Relaxed structures: I4/mmm In(001) on P63/mmc Mg(10-10)

15 cells of In(001) on 10 of Mg(10-10), with [130] along [0001]; the film is strained by +0.1% and +0.1% in the plane and +0.0% along its normal. The learned potential PET-MAD placed the film on the substrate, for up to three pairs of terminations. DFT then relaxed up to 6 Å on each side of the interface, with the rest of the substrate held and the rest of the film rigid, and the same atoms of each slab alone.

The interface (In75Mg100), relaxed in r2SCAN+rVV10:
175
Lattice="0 10.473 0 -15.7088 -5.2365 0 0 0 38.4" pbc="T T F"
Mg -12.571 -1.312 7.553
Mg -9.429 -1.312 7.553
Mg -6.287 -1.312 7.553
Mg -12.571 3.925 7.553
Mg -9.429 3.925 7.553
Mg -6.287 3.925 7.553
Mg -3.146 3.925 7.553
Mg -0.004 3.925 7.553
Mg -3.146 9.161 7.553
Mg -0.004 9.161 7.553
Mg -14.142 -3.93 8.316
Mg -14.142 1.307 8.316
Mg -11 1.307 8.316
Mg -7.858 1.307 8.316
Mg -4.717 1.307 8.316
Mg -1.575 1.307 8.316
Mg -11 6.543 8.316
Mg -7.858 6.543 8.316
Mg -4.717 6.543 8.316
Mg -1.575 6.543 8.316
Mg -14.141 -1.31 10.243
Mg -10.999 -1.31 10.243
Mg -7.857 -1.31 10.243
Mg -4.716 -1.31 10.243
Mg -14.141 3.926 10.243
Mg -10.999 3.926 10.243
Mg -7.857 3.926 10.243
Mg -4.716 3.926 10.243
Mg -1.574 3.927 10.243
Mg -1.574 9.163 10.243
Mg -12.569 -3.927 11.095
Mg -12.569 1.31 11.095
Mg -9.427 1.31 11.095
Mg -6.285 1.31 11.095
Mg -3.144 1.31 11.095
Mg -0.002 1.31 11.095
Mg -9.427 6.546 11.095
Mg -6.285 6.546 11.095
Mg -3.144 6.546 11.095
Mg -0.002 6.546 11.095
Mg -12.567 -1.309 12.949
Mg -9.425 -1.309 12.949
Mg -6.284 -1.309 12.949
Mg -12.567 3.927 12.949
Mg -9.425 3.927 12.949
Mg -6.284 3.927 12.949
Mg -3.142 3.927 12.949
Mg 0 3.927 12.949
Mg -3.142 9.164 12.949
Mg 0 9.164 12.949
Mg -14.138 -3.927 13.856
Mg -14.138 1.309 13.856
Mg -10.996 1.309 13.856
Mg -7.854 1.309 13.856
Mg -4.713 1.309 13.856
Mg -1.571 1.309 13.856
Mg -10.996 6.546 13.856
Mg -7.854 6.546 13.856
Mg -4.713 6.546 13.856
Mg -1.571 6.546 13.856
Mg -14.136 -1.307 15.737
Mg -11.006 -1.304 15.7
Mg -7.856 -1.294 15.677
Mg -4.7 -1.291 15.71
Mg -14.139 3.931 15.678
Mg -10.988 3.915 15.698
Mg -7.875 3.907 15.701
Mg -4.715 3.913 15.667
Mg -1.555 3.924 15.693
Mg -1.583 9.181 15.689
Mg -6.29 6.549 16.523
Mg -3.141 6.568 16.539
Mg -12.569 -3.913 16.603
Mg -12.572 1.278 16.641
Mg -9.452 1.313 16.64
Mg -6.285 1.304 16.597
Mg -3.122 1.303 16.631
Mg -0.001 1.355 16.638
Mg -9.42 6.526 16.563
Mg 0 6.534 16.601
Mg -3.156 3.936 18.329
Mg -0.051 9.211 18.332
Mg -9.395 -1.321 18.37
Mg -6.238 -1.296 18.409
Mg -12.529 3.904 18.356
Mg -6.332 3.906 18.368
Mg -15.692 -1.282 18.588
Mg -12.573 -1.318 18.552
Mg -9.42 3.878 18.613
Mg -3.157 9.222 18.612
Mg -4.758 6.494 19.149
Mg -10.891 6.533 19.234
Mg -7.777 6.559 19.207
Mg -1.688 6.576 19.22
Mg -14.054 -4.081 19.34
Mg -7.868 1.207 19.32
Mg -4.707 1.44 19.325
Mg -14.256 1.504 19.342
Mg -1.514 1.37 19.445
Mg -11.085 1.261 19.456
In -10.402 -1.286 21.204
In -2.337 3.904 21.206
In -7.304 -1.681 21.266
In -12.564 3.439 21.339
In -5.469 4.388 21.261
In -0.084 9.595 21.31
In -13.272 -0.151 21.503
In -15.184 -2.576 21.564
In -3.245 0.19 21.625
In -9.366 2.442 21.622
In -8.949 5.46 21.587
In -3.778 7.667 21.567
In -12.13 -3.865 21.802
In -6.306 1.318 21.826
In -0.541 6.43 21.81
In -6.364 6.588 23.417
In -11.392 1.228 23.636
In -1.296 1.346 23.72
In -9.452 -2.878 23.81
In -8.43 0.202 23.817
In -14.344 2.339 23.797
In -4.223 2.482 23.79
In -14.037 5.498 23.8
In -3.26 5.549 23.803
In -5.255 -0.892 23.864
In -7.398 3.547 23.858
In -10.756 4.464 23.884
In -1.906 8.607 23.857
In -12.614 -1.818 23.991
In -0.092 4.423 24.004
In -14.727 -2.876 26.215
In -7.396 -1.829 26.215
In -10.538 -0.782 26.215
In -13.68 0.266 26.215
In -3.207 0.266 26.215
In -6.349 1.313 26.215
In -9.491 2.36 26.215
In -12.632 3.408 26.215
In -2.16 3.408 26.215
In -5.302 4.455 26.215
In -8.443 5.502 26.215
In -11.585 6.55 26.215
In -1.113 6.55 26.215
In -4.254 7.597 26.215
In -0.065 9.691 26.215
In -9.49 -2.882 28.571
In -12.631 -1.834 28.571
In -5.301 -0.787 28.571
In -8.442 0.26 28.571
In -11.584 1.308 28.571
In -1.111 1.308 28.571
In -14.726 2.355 28.571
In -4.253 2.355 28.571
In -7.395 3.402 28.571
In -10.537 4.449 28.571
In -0.064 4.449 28.571
In -13.679 5.497 28.571
In -3.206 5.497 28.571
In -6.348 6.544 28.571
In -2.159 8.639 28.571
In -14.726 -2.877 30.928
In -7.395 -1.83 30.928
In -10.537 -0.783 30.928
In -13.678 0.264 30.928
In -3.206 0.264 30.928
In -6.348 1.312 30.928
In -9.489 2.359 30.928
In -12.631 3.406 30.928
In -2.159 3.406 30.928
In -5.3 4.454 30.928
In -8.442 5.501 30.928
In -11.584 6.548 30.928
In -1.111 6.548 30.928
In -4.253 7.595 30.928
In -0.064 9.69 30.928

The strained slab of I4/mmm In(001) alone (In75), relaxed in r2SCAN+rVV10:
75
Lattice="0 10.473 0 -15.7088 -5.2365 0 0 0 23.04" pbc="T T F"
In -14.759 -2.864 6.823
In -7.426 -1.81 6.816
In -10.566 -0.765 6.818
In -13.71 0.278 6.824
In -3.229 0.291 6.822
In -6.372 1.33 6.82
In -9.512 2.372 6.819
In -12.653 3.418 6.821
In -2.184 3.436 6.815
In -5.33 4.472 6.822
In -8.469 5.518 6.82
In -11.618 6.566 6.822
In -1.143 6.57 6.815
In -4.287 7.615 6.823
In -0.089 9.702 6.821
In -9.513 -2.864 9.175
In -12.654 -1.816 9.175
In -5.322 -0.763 9.177
In -8.462 0.275 9.175
In -11.601 1.324 9.177
In -1.137 1.326 9.177
In -14.743 2.369 9.177
In -4.273 2.381 9.174
In -7.419 3.419 9.178
In -10.556 4.468 9.175
In -0.09 4.468 9.176
In -13.702 5.511 9.18
In -3.23 5.521 9.182
In -6.372 6.563 9.175
In -2.181 8.656 9.174
In -14.726 -2.866 11.512
In -7.395 -1.818 11.512
In -10.537 -0.771 11.512
In -13.679 0.276 11.512
In -3.206 0.276 11.512
In -6.348 1.324 11.512
In -9.49 2.371 11.512
In -12.632 3.418 11.512
In -2.159 3.418 11.512
In -5.301 4.465 11.512
In -8.443 5.513 11.512
In -11.584 6.56 11.512
In -1.112 6.56 11.512
In -4.254 7.607 11.512
In -0.065 9.702 11.512
In -9.489 -2.871 13.868
In -12.63 -1.824 13.868
In -5.3 -0.776 13.868
In -8.441 0.271 13.868
In -11.583 1.318 13.868
In -1.111 1.318 13.868
In -14.725 2.366 13.868
In -4.253 2.365 13.868
In -7.394 3.413 13.868
In -10.536 4.46 13.868
In -0.064 4.46 13.868
In -13.678 5.507 13.868
In -3.205 5.507 13.868
In -6.347 6.555 13.868
In -2.158 8.649 13.868
In -14.725 -2.867 16.225
In -7.394 -1.82 16.225
In -10.536 -0.772 16.225
In -13.678 0.275 16.225
In -3.205 0.275 16.225
In -6.347 1.322 16.225
In -9.489 2.37 16.225
In -12.63 3.417 16.225
In -2.158 3.417 16.225
In -5.3 4.464 16.225
In -8.441 5.511 16.225
In -11.583 6.559 16.225
In -1.111 6.559 16.225
In -4.252 7.606 16.225
In -0.063 9.701 16.225
